Relaxed crystal structures

K2ScInSe4 (P2/m), relaxed in r2SCAN+rVV10:
{"group": "P2/m", "cell": {"a": 6.953, "b": 3.979, "c": 7.671, "beta": 89.45}, "sites": [["In", "1a", 0, 0, 0], ["Sc", "1e", 0.5, 0.5, 0], ["K", "1c", 0, 0, 0.5], ["K", "1h", 0.5, 0.5, 0.5], ["Se", "2m", 0.339, 0, 0.1982], ["Se", "2n", 0.83, 0.5, 0.1973]]}

CsInSe2 (Immm), relaxed in r2SCAN+rVV10:
{"group": "Immm", "cell": {"a": 4.19, "b": 7.694, "c": 17.061}, "sites": [["In", "4i", 0, 0, 0.0987], ["Cs", "4i", 0, 0, 0.364], ["Se", "4g", 0, 0.2569, 0], ["Se", "4j", 0.5, 0, 0.1904]]}

Cs2InGaSe4 (C2/m), relaxed in r2SCAN+rVV10:
{"group": "C2/m", "cell": {"a": 17.442, "b": 7.607, "c": 8.128, "beta": 103.42}, "sites": [["In", "4i", 0.0952, 0, 0.297], ["Ga", "4i", 0.9043, 0, 0.2022], ["Se", "8j", 0.9919, 0.2501, 0.2472], ["Se", "4i", 0.1845, 0, 0.0797], ["Se", "4i", 0.1844, 0, 0.6037], ["Cs", "4i", 0.6361, 0, 0.0726], ["Cs", "4i", 0.6398, 0, 0.5668]]}
